Relaxed structures: F-43m SiGe(110) on Cmcm Ca3VN3(001)

4 cells of SiGe(110) on 2 of Ca3VN3(001), with [1-12] along [1-10]; the film is strained by +3.1% and −1.7% in the plane and +0.0% along its normal. The learned potential PET-MAD placed the film on the substrate, for up to three pairs of terminations. DFT then relaxed up to 6 Å on each side of the interface, with the rest of the substrate held and the rest of the film rigid, and the same atoms of each slab alone.

The strained slab of F-43m SiGe(110) alone (Ge48H8Si48), relaxed in r2SCAN+rVV10:
104
Lattice="6.6825 0 0 -2.5646 13.1166 0 0 0 38.4" pbc="T T F"
Ge 3.623 0.585 7.7
Ge 1.311 3.864 7.701
Ge -1.001 7.143 7.7
Ge 3.369 10.422 7.7
Si 1.555 1.556 8.462
Si -0.757 4.836 8.462
Si 3.613 8.115 8.461
Si 1.301 11.394 8.461
Ge 0.028 0.517 9.935
Si 4.448 1.372 9.871
Ge 4.399 3.797 9.935
Si 2.137 4.651 9.871
Ge 2.086 7.076 9.935
Si -0.176 7.93 9.871
Ge -0.226 10.355 9.935
Si 4.195 11.209 9.871
Ge 3.412 0.538 11.878
Si 1.156 1.38 11.898
Ge 1.1 3.817 11.878
Si 5.527 4.66 11.899
Ge -1.213 7.097 11.878
Si 3.214 7.939 11.898
Ge 3.158 10.376 11.878
Si 0.902 11.218 11.898
Ge 0.055 0.53 13.855
Si 4.493 1.377 13.855
Ge 4.426 3.81 13.855
Si 2.181 4.656 13.855
Ge 2.114 7.089 13.855
Si -0.131 7.935 13.855
Ge -0.198 10.368 13.855
Si 4.24 11.214 13.855
Ge 3.396 0.53 15.811
Si 1.152 1.377 15.811
Ge 1.085 3.81 15.811
Si 5.522 4.656 15.811
Ge -1.227 7.089 15.811
Si 3.211 7.935 15.811
Ge 3.143 10.368 15.811
Si 0.899 11.214 15.811
Ge 0.055 0.53 17.767
Si 4.493 1.377 17.767
Ge 4.426 3.81 17.767
Si 2.181 4.656 17.767
Ge 2.114 7.089 17.767
Si -0.131 7.935 17.767
Ge -0.198 10.368 17.767
Si 4.24 11.214 17.767
Ge 3.396 0.53 19.724
Si 1.152 1.377 19.723
Ge 1.085 3.81 19.724
Si 5.522 4.656 19.723
Ge -1.227 7.089 19.724
Si 3.211 7.935 19.723
Ge 3.143 10.368 19.724
Si 0.899 11.214 19.723
Ge 0.055 0.53 21.68
Si 4.493 1.377 21.68
Ge 4.426 3.81 21.68
Si 2.181 4.656 21.68
Ge 2.114 7.089 21.68
Si -0.131 7.935 21.68
Ge -0.198 10.368 21.68
Si 4.24 11.214 21.68
Ge 3.396 0.53 23.636
Si 1.152 1.377 23.636
Ge 1.085 3.81 23.636
Si 5.522 4.656 23.636
Ge -1.227 7.089 23.636
Si 3.211 7.935 23.636
Ge 3.143 10.368 23.636
Si 0.899 11.214 23.636
Ge 0.061 0.528 25.591
Si 4.496 1.373 25.591
Ge 4.432 3.807 25.591
Si 2.184 4.653 25.591
Ge 2.12 7.086 25.591
Si -0.128 7.932 25.591
Ge -0.192 10.365 25.591
Si 4.243 11.211 25.591
Ge 3.405 0.525 27.544
Si 1.16 1.374 27.547
Ge 1.093 3.804 27.544
Si 5.531 4.653 27.547
Ge -1.219 7.083 27.544
Si 3.219 7.932 27.547
Ge 3.152 10.362 27.544
Si 0.907 11.211 27.547
Ge 0.05 0.51 29.469
Si 4.507 1.384 29.48
Ge 4.421 3.789 29.469
Si 2.195 4.663 29.48
Ge 2.109 7.068 29.469
Si -0.117 7.942 29.48
Ge -0.203 10.348 29.469
Si 4.254 11.221 29.48
H 3.774 0.888 30.685
H 0.792 1.013 30.719
H 1.463 4.168 30.685
H 5.163 4.292 30.719
H -0.849 7.447 30.685
H 2.851 7.571 30.719
H 3.522 10.726 30.685
H 0.539 10.851 30.719
